Relaxed structures: amorphous Si75Al14Zn11 oxide

A learned potential made each cell by melting and quenching, and DFT then relaxed it at 0 K.

A cell of the glass, with its volume free (Al4O64Si27Zn4), relaxed in r2SCAN+rVV10:
99
Lattice="11.0867 0 0 0 11.0867 0 0 0 11.0867" pbc="T T T"
Si 9.827 7.004 0.007
O 6.053 9.018 0.007
O 8.401 7.75 0.067
O 9.794 0.903 0.212
O 10.94 3.21 0.248
Si 2.822 6.064 0.431
O 1.432 5.216 0.566
O 9.834 5.537 0.693
O 6.198 6.552 0.69
O 10.948 7.905 0.718
O 3.69 0.96 0.843
Si 8.333 1.084 0.848
Si 5.558 5.093 0.803
Si 6.979 7.942 0.799
Si 0.018 4.579 1.033
O 2.504 7.565 1.021
O 4.012 5.272 1.268
O 7.84 10.736 1.323
Si 1.101 7.981 1.747
O 8.303 2.266 1.943
O 6.464 4.293 1.864
Si 4.217 1.274 2.302
O 5.724 1.878 2.344
O 7.258 8.457 2.312
O 0.999 9.487 2.345
Si 6.936 2.906 2.537
O 0.082 4.372 2.636
Si 7.966 9.886 2.7
O 0.9 6.862 2.916
O 3.246 2.416 2.997
O 9.542 9.737 3.007
O 4.295 11.075 3.287
Si 11.041 9.928 3.545
Si 0.841 5.423 3.623
O 7.233 10.681 3.841
O 2.343 4.815 3.883
O 7.363 3.216 4.056
O 0.299 0.268 4.215
Si 2.828 3.308 4.241
O 2.857 9.225 4.39
O 0.18 8.807 4.703
Si 3.773 10.518 4.709
O 11.066 5.457 4.978
O 1.547 2.728 5.099
O 4.067 3.404 5.346
Si 1.647 8.706 5.36
Al 6.653 10.869 5.418
O 2.951 0.579 5.473
Al 1.265 0.974 5.456
O 2.01 7.136 5.526
Si 7.343 2.737 5.575
O 5.081 10.013 5.616
O 6.422 1.469 5.825
O 4.366 5.922 5.909
O 6.511 4.257 6.126
O 8.746 2.622 6.312
Si 4.833 4.435 6.292
O 8.797 5.509 6.276
Si 10.396 5.617 6.421
O 7.701 9.937 6.436
Si 3.053 6.616 6.623
Zn 1.579 3.792 6.714
O 6.653 6.967 6.694
Zn 5.443 8.387 6.736
O 1.689 9.623 6.667
Si 7.368 5.619 6.944
O 0.48 1.417 7.141
O 10.78 7.021 7.101
O 10.82 4.231 7.218
Al 10.051 2.64 7.424
O 2.326 5.406 7.389
O 3.602 7.921 7.432
O 4.774 4.227 7.935
Si 7.975 9.74 7.982
Al 2.466 9.27 8.246
O 2.303 2.821 8.333
O 9.35 8.962 8.302
Si 1.577 1.371 8.458
O 7.265 4.986 8.451
Si 10.656 7.939 8.455
O 6.5 9.039 8.514
O 2.562 0.091 8.562
O 6.449 2.437 8.612
O 7.958 0.119 8.722
O 0.956 8.6 8.903
Si 6.088 3.98 8.95
O 9.715 2.437 9.087
Zn 2.928 4.509 9.056
Si 6.846 1.082 9.4
O 10.188 6.822 9.539
O 3.876 9.327 9.546
O 5.53 0.121 9.611
Si 5.467 9.544 9.706
O 0.814 1.268 9.871
O 3.279 6.042 9.993
Zn 3.415 0.137 10.346
Si 10.548 1.989 10.384
O 5.634 4.277 10.453
O 7.308 1.631 10.817

A cell of the glass, with its volume free (Al6O65Si26Zn4), relaxed in r2SCAN+rVV10:
101
Lattice="11.3724 0 0 0 11.3724 0 0 0 11.3724" pbc="T T T"
Si 2.67 9.096 0.249
Zn 4.725 0.013 0.574
Si 10.708 3.437 0.562
O 0.957 3.636 0.607
Si 2.56 3.801 0.718
Si 3.962 6.51 1.25
O 2.969 7.811 1.189
O 3.125 10.404 1.244
O 6.904 10.639 1.383
O 3.084 2.477 1.494
O 3.038 5.165 1.495
O 10.069 3.382 2.029
O 7.45 4.054 2.006
O 5.201 1.104 2.222
O 5.017 6.669 2.523
Al 6.892 0.454 2.651
O 8.119 1.635 2.749
Si 3.834 1.817 2.742
Si 8.599 3.166 2.72
Zn 6.199 4.997 2.849
Si 2.872 10.434 2.919
O 10.397 7.968 3.061
O 7.581 7.806 3.232
O 1.606 9.534 3.186
O 2.841 0.642 3.303
O 4.232 9.845 3.59
O 4.193 3.006 3.78
Al 0.576 8.261 3.764
Al 6.028 7.418 3.865
Si 9.038 7.773 3.928
O 6.692 10.841 4.053
O 8.922 3.722 4.224
O 1.588 6.901 4.422
O 6.149 5.817 4.619
O 9.178 6.325 4.675
Si 5.425 10.155 4.666
O 11.331 4.836 4.963
Si 9.698 4.857 5.052
O 9.043 8.938 5.097
O 2.532 4.495 5.218
Si 3.716 3.402 5.286
Si 1.338 5.568 5.333
O 5.624 8.593 5.25
O 0.254 8.824 5.437
O 4.923 11.061 5.9
O 3.267 2.01 5.952
O 5.008 3.971 6.053
Si 5.66 5.448 6.155
Zn 1.826 8.158 6.248
Si 10.209 9.17 6.188
O 4.543 6.538 6.497
O 9.366 4.52 6.59
O 10.354 10.607 6.831
O 1.355 6.236 6.883
Al 4.81 8.17 6.977
O 6.996 5.58 7.066
O 3.248 8.929 7.099
O 1.241 1.107 7.336
O 10.049 8.01 7.344
Si 2.722 1.614 7.42
Si 5.238 11.273 7.455
O 7.257 3.1 7.57
Si 8.086 4.469 7.551
Al 11.289 0.171 7.942
O 6.496 0.763 7.854
O 3.756 0.388 8.026
O 5.605 9.742 7.969
O 2.974 2.906 8.343
O 7.84 8.535 8.386
Si 1.248 6.352 8.553
Si 6.757 2.111 8.747
Zn 2.875 9.997 8.666
O 4.85 4.851 8.812
O 5.374 7.573 8.754
Si 9.364 8.192 8.798
O 10.15 0.977 8.906
O 0.838 7.904 8.867
O 8.738 4.658 9.005
O 0.052 5.357 8.99
O 0.987 10.461 8.959
Si 6.424 8.772 9.098
Si 4.136 3.521 9.309
O 2.651 6.228 9.264
O 5.339 2.46 9.425
Al 4.367 6.317 9.566
Si 9.963 5.394 9.733
O 10.161 9.317 9.679
O 7.922 2.08 9.841
O 9.475 6.929 9.781
Si 0.394 9.182 9.773
Si 9.269 1.241 10.188
O 3.55 9.321 10.312
O 5.904 0.181 10.541
O 6.797 9.192 10.584
O 3.341 3.744 10.695
O 8.627 11.248 10.836
O 10.223 2.078 11.204
O 10.137 4.755 11.184
O 4.757 6.417 11.248
Si 7.138 10.708 11.175
O 1.07 9.127 11.254

A cell of the glass, with its volume free (Al4O64Si27Zn4), relaxed in r2SCAN+rVV10:
99
Lattice="11.2087 0 0 0 11.2087 0 0 0 11.2087" pbc="T T T"
O 10.153 1.924 0.04
O 0.232 10.657 0.135
O 2.803 9.77 0.219
Si 4.371 9.273 0.32
O 7.269 8.696 0.424
O 7.462 0.099 0.495
Si 9.466 5.304 1.04
Si 0.849 6.804 1.005
Si 1.375 9.87 0.974
O 2.554 1.485 1.129
O 8.23 6.302 1.233
O 9.042 3.823 1.431
O 0.807 8.392 1.362
Si 9.807 2.421 1.609
O 10.793 5.983 1.635
O 2.192 6.231 1.671
O 4.894 9.415 1.833
Si 7.926 0.079 2.042
O 8.824 1.389 2.294
O 8.738 9.934 2.33
O 11.127 2.646 2.447
O 1.454 10.568 2.443
Al 2.393 0.861 2.72
O 6.676 0.265 3.087
Si 2.333 5.774 3.239
Al 5.308 10.359 3.193
O 3.76 0.069 3.507
O 1.242 4.622 3.515
O 3.793 5.098 3.461
Zn 1.015 8.988 3.677
Si 0.755 3.118 3.778
O 1.887 2.001 3.893
O 7.465 3.569 3.944
O 10.46 8.551 3.856
Si 9.214 9.52 3.852
O 2.055 7.095 4.145
Zn 7.163 1.827 4.517
O 9.449 10.961 4.541
O 7.931 6.167 4.558
O 7.902 8.821 4.565
O 4.508 2.752 4.729
Si 4.318 4.391 4.821
O 5.083 9.802 4.855
Si 7.286 4.743 5.004
Si 3.62 10.507 5.017
O 11.08 3.157 5.127
O 2.343 9.526 5.086
O 5.7 5.025 5.29
Si 7.91 7.486 5.503
Al 2.312 7.823 5.764
O 3.143 4.669 5.935
O 6.057 1.098 6.007
Si 4.577 1.759 6.047
O 3.523 0.513 6.07
Al 9.529 0.488 6.063
O 8.562 1.947 6.074
O 9.279 7.541 6.369
O 3.879 7.602 6.372
O 7.93 4.42 6.484
O 6.612 7.456 6.452
Si 0.118 2.569 6.633
O 0.795 7.795 6.612
O 11.072 0.986 6.651
Zn 6.49 10.577 6.775
O 1.568 2.948 7.186
Si 8.57 3.133 7.2
Si 5.218 7.882 7.22
O 8.552 10.701 7.167
O 4.199 2.712 7.3
Si 2.945 3.757 7.264
Si 10.569 7.726 7.295
O 10.203 3.335 7.586
O 5.43 9.402 7.695
O 10.564 6.423 8.317
O 10.258 9.032 8.272
O 5.011 6.892 8.515
O 2.925 4.658 8.594
Si 9.218 10.236 8.577
O 7.973 2.824 8.663
O 10.076 0.244 9.276
O 7.911 9.951 9.483
Zn 9.356 3.269 9.79
Si 10.426 6.467 9.888
O 1.194 1.523 10.056
O 3.736 2.578 10.131
Si 3.351 4.195 10.084
Si 5.148 6.617 10.074
O 6.748 6.495 10.345
Si 11.057 0.726 10.45
O 9.272 7.491 10.404
O 9.841 5.038 10.582
O 4.469 5.223 10.575
O 0.659 6.719 10.599
O 5.375 10.166 10.58
Si 6.978 10.058 10.79
Si 2.353 2.259 10.972
O 4.441 7.752 10.993
O 2.018 3.903 11.052
Si 7.851 7.278 11.2

A cell of the glass, with its volume free (Al6O65Si26Zn4), relaxed in r2SCAN+rVV10:
101
Lattice="11.0907 0 0 0 11.0907 0 0 0 11.0907" pbc="T T T"
O 8.73 3.609 0.036
O 0.205 4.143 0.097
O 3.836 3.312 0.211
O 9.213 6.027 0.237
O 9.223 0.914 0.253
O 2.837 9.99 0.392
O 2.426 5.494 0.492
O 6.437 10.651 0.469
O 2.081 1.346 0.611
Al 8.046 2.062 0.668
Al 9.365 7.796 0.742
O 7.724 8.352 0.935
O 4.93 8.524 0.977
Si 8.454 4.856 1.051
O 4.51 1.13 1.22
Si 1.252 4.597 1.193
Si 6.42 9.213 1.271
Si 3.143 2.341 1.385
O 6.882 4.758 1.421
Si 3.451 8.986 1.546
O 2.241 7.908 1.728
O 1.888 3.354 1.957
O 10.536 7.902 2.041
O 0.678 5.675 2.297
O 7.336 2.255 2.361
Si 0.895 7.36 2.442
O 9.11 4.531 2.493
Zn 5.61 1.528 2.806
O 6.416 9.581 2.877
O 3.838 2.566 2.958
Al 7.493 3.879 3.098
O 3.833 9.504 3.082
Zn 10.482 5.353 3.736
Si 5.211 9.758 3.944
O 1.128 7.301 4.039
O 6.82 5.067 4.196
O 5.208 0.292 4.337
O 0.932 9.896 4.286
Si 3.059 2.561 4.438
O 2.083 1.317 4.492
O 10.281 1.174 4.59
O 8.431 3.369 4.724
Al 0.716 0.36 4.994
O 9.346 5.896 5.047
O 2.277 3.822 5.113
Si 0.909 8.528 5.089
Si 9.655 2.426 5.333
Si 8.023 5.048 5.266
O 4.401 2.492 5.369
O 5.507 9.061 5.363
O 10.843 3.554 5.455
O 10.527 8.258 5.68
Si 5.102 1.118 5.808
O 7.78 7.901 5.997
O 6.636 1.457 6.14
O 2.085 8.365 6.196
Si 1.144 3.674 6.275
Si 6.318 8.336 6.616
Si 9.235 8.344 6.582
O 0.825 0.089 6.758
O 9.088 2.039 6.801
O 7.586 5.108 6.797
O 4.269 0.377 6.916
O 1.119 5.089 7.033
O 9.037 9.928 6.986
O 5.388 7.174 7.149
Si 7.598 1.821 7.388
O 1.273 2.513 7.428
Si 2.311 8.312 7.789
O 6.737 9.287 7.939
Si 0.864 1.033 8.031
O 9.531 7.537 7.986
O 7.122 3.092 8.241
Si 7.888 4.54 8.275
O 2.665 6.79 8.295
Si 8.067 10.2 8.259
O 7.528 0.612 8.42
O 3.432 9.259 8.368
Si 1.639 5.567 8.461
O 0.846 8.591 8.468
Al 3.76 10.928 8.456
O 9.445 4.422 8.619
Zn 5.496 6.331 8.732
O 10.652 1.077 9
O 2.087 0.442 9.149
Si 10.746 7.684 9.054
O 2.417 4.388 9.24
O 0.282 6.103 9.29
O 7.087 5.371 9.4
O 9.022 10.099 9.575
O 4.71 0.476 9.711
Si 10.031 0.138 10.216
Al 10.109 4.805 10.152
O 4.706 5.403 10.167
Si 3.348 4.674 10.55
O 10.332 8.145 10.482
Zn 6.133 4.123 10.729
Si 1.836 0.019 10.856
O 6.494 2.099 10.887
O 0.308 10.617 10.885
Si 5.501 0.794 11.027

A cell of the glass, with its volume free (Al4O64Si27Zn4), relaxed in r2SCAN+rVV10:
99
Lattice="11.3075 0 0 0 11.3075 0 0 0 11.3075" pbc="T T T"
O 7.669 0.972 0.053
O 10.503 5.619 0.436
O 7.821 5.749 0.591
Si 1.937 3.029 0.741
Zn 6.063 9.544 0.723
O 4.684 11.192 0.735
O 2.502 1.563 0.765
Si 9.16 4.843 0.876
Zn 3.937 7.44 1.091
O 5.826 7.6 1.058
Al 10.984 0.091 1.385
O 0.892 10.211 1.388
Si 8.197 0.378 1.476
O 9.373 10.636 1.532
O 2.333 7.969 1.562
Si 6.711 6.323 1.667
O 5.649 2.291 1.769
Si 5.431 0.671 1.981
O 5.66 5.085 1.981
O 6.773 10.962 2.001
O 1.874 3.673 2.201
O 9.058 4.53 2.431
Si 1.674 9.21 2.367
O 11.051 1.546 2.457
O 8.434 1.611 2.501
Si 5.562 3.63 2.778
O 7.42 6.921 2.988
O 2.887 10.123 3.019
O 4.806 0.472 3.427
Si 9.798 1.712 3.432
O 4.13 3.529 3.53
O 2.438 1.444 3.611
Si 2.545 3.05 3.562
O 0.776 8.65 3.559
O 6.874 3.617 3.731
Si 3.28 0.104 3.872
Si 8.421 4.143 3.887
O 9.882 0.466 4.422
O 9.466 3.01 4.378
O 0.256 5.816 4.374
O 9.573 7.768 4.433
Si 8.186 7.007 4.453
Al 11.277 7.513 4.513
O 1.661 3.547 4.789
O 8.371 5.429 4.864
Si 1.091 4.929 5.412
O 3.307 11.08 5.447
O 7.204 7.816 5.488
O 5.677 9.984 5.722
O 8.361 10.206 5.688
O 2.387 5.718 5.909
O 3.532 8.454 5.899
Si 9.65 11.158 5.854
Si 7.096 9.317 6.095
O 0.734 7.919 6.245
Si 4.121 9.901 6.2
O 11.065 10.44 6.212
Al 2.488 7.272 6.563
O 0.111 4.534 6.679
O 9.352 0.982 6.967
Si 0.208 9.209 7.13
O 9.022 3.641 7.425
O 9.553 6.303 7.513
Si 10.159 4.788 7.626
O 7.125 9.354 7.726
O 3.97 10.237 7.797
O 10.116 8.86 7.886
Si 9.081 2.132 8.043
O 1.439 9.502 8.129
O 3.046 6.961 8.21
Si 9.64 7.506 8.608
O 7.692 1.768 8.824
Si 2.777 10.022 8.892
O 3.699 4.283 9.007
O 5.601 7.594 8.994
O 10.299 2.205 9.111
Si 6.898 8.536 9.081
O 10.621 4.744 9.206
Si 4.03 7.521 9.315
O 8.217 7.659 9.358
Zn 7.296 0.122 9.649
O 10.782 7.258 9.728
O 2.454 11.243 9.821
O 3.456 8.904 9.917
O 4.449 1.758 10.014
Si 4.553 3.324 10.066
Si 2.942 5.185 10.134
O 6.724 9.712 10.214
O 1.468 5.692 10.308
Si 11.178 5.805 10.286
O 5.961 3.915 10.441
Zn 7.399 2.759 10.628
O 3.909 6.431 10.582
Si 10.565 2.421 10.691
Al 3.466 0.664 10.977
O 0.614 3.247 11.128
O 10.649 0.954 11.227
O 9.245 3.413 11.282
O 3.208 3.939 11.272

A cell of the glass, with its volume free (Al6O64Si26Zn3), relaxed in r2SCAN+rVV10:
99
Lattice="11.2131 0 0 0 11.2131 0 0 0 11.2131" pbc="T T T"
O 4.596 6.448 0.102
O 9.916 3.736 0.417
O 0.98 5.691 0.408
O 6.896 10.196 0.357
Si 9.076 5.107 0.627
O 10.957 8.07 0.598
Si 6.549 3.531 0.655
O 10.133 10.706 0.7
O 7.508 4.825 0.768
O 5.051 3.975 0.975
Si 7.241 8.743 0.998
Si 4.543 5.477 1.382
Zn 7.434 0.377 1.526
Al 0.165 6.696 1.516
Si 10.319 9.265 1.47
O 8.741 8.757 1.614
O 7.142 2.413 1.749
O 3.073 5.393 1.997
O 9.665 5.828 2.09
O 6.145 8.475 2.147
O 5.522 5.951 2.568
O 0.129 9.389 2.71
O 1.123 6.808 3.013
O 3.195 2.152 3.071
Si 6.102 7.302 3.235
O 7.38 10.924 3.226
O 7.972 4.307 3.345
Si 7.346 2.837 3.393
Si 2.214 5.566 3.353
Si 8.68 5.724 3.603
O 7.653 6.945 3.564
O 1.381 4.267 3.694
O 5.804 2.881 3.871
Al 0.938 8.413 3.967
O 8.354 1.868 4.146
Si 4.435 2.047 4.066
Al 1.992 2.755 4.228
O 5.135 7.774 4.418
Si 8.141 0.242 4.533
O 4.819 0.53 4.497
O 3.182 5.964 4.584
O 9.555 10.677 4.691
O 2.532 8.437 4.765
O 10.727 8.201 4.939
O 0.81 1.897 5.093
O 9.326 5.685 5.079
Si 3.719 7.408 5.141
O 3.609 2.833 5.356
Si 10.36 9.614 5.605
O 7.389 0.202 5.933
O 0.598 10.254 5.924
O 2.897 0.142 6.097
Si 4.474 0.195 6.051
O 7.035 6.28 6.381
Si 8.465 5.59 6.504
Si 0.38 2.092 6.621
O 4.204 7.204 6.718
O 5.183 1.535 6.834
O 9.967 1.949 6.782
O 8.269 3.985 6.789
Si 4.35 2.981 6.892
O 5.145 4.343 6.899
O 9.551 9.34 6.968
O 5.174 10.267 6.953
Si 1.67 10.787 7.017
O 0.82 3.551 7.17
Al 5.538 6.004 7.253
Al 6.626 0.111 7.473
O 0.99 0.939 7.619
Si 8.921 2.798 7.624
O 9.305 6.127 7.782
Zn 3.859 8.828 7.919
O 2.22 9.714 8.047
O 3.32 2.841 8.093
O 7.738 1.761 8.159
Al 1.976 3.833 8.414
Si 9.041 9.576 8.443
O 7.496 10.03 8.422
O 5.854 6.223 8.954
O 9.497 3.327 9.059
O 2.47 5.36 9.17
O 0.172 6.559 9.231
Si 9.782 6.748 9.185
O 9.924 10.721 9.202
O 5.956 0.588 9.267
O 9.239 8.246 9.324
O 4.827 8.537 9.618
Si 7.157 1.563 9.688
O 0.71 3.888 9.848
Zn 6.029 9.968 9.869
Si 1.151 5.573 10.051
Si 5.543 7.169 10.194
Si 10.548 3.11 10.264
O 6.632 2.896 10.4
O 10.899 1.567 10.511
O 9.273 6.005 10.549
Si 9.871 0.322 10.571
O 8.347 1.01 10.694
O 6.905 7.677 11.002
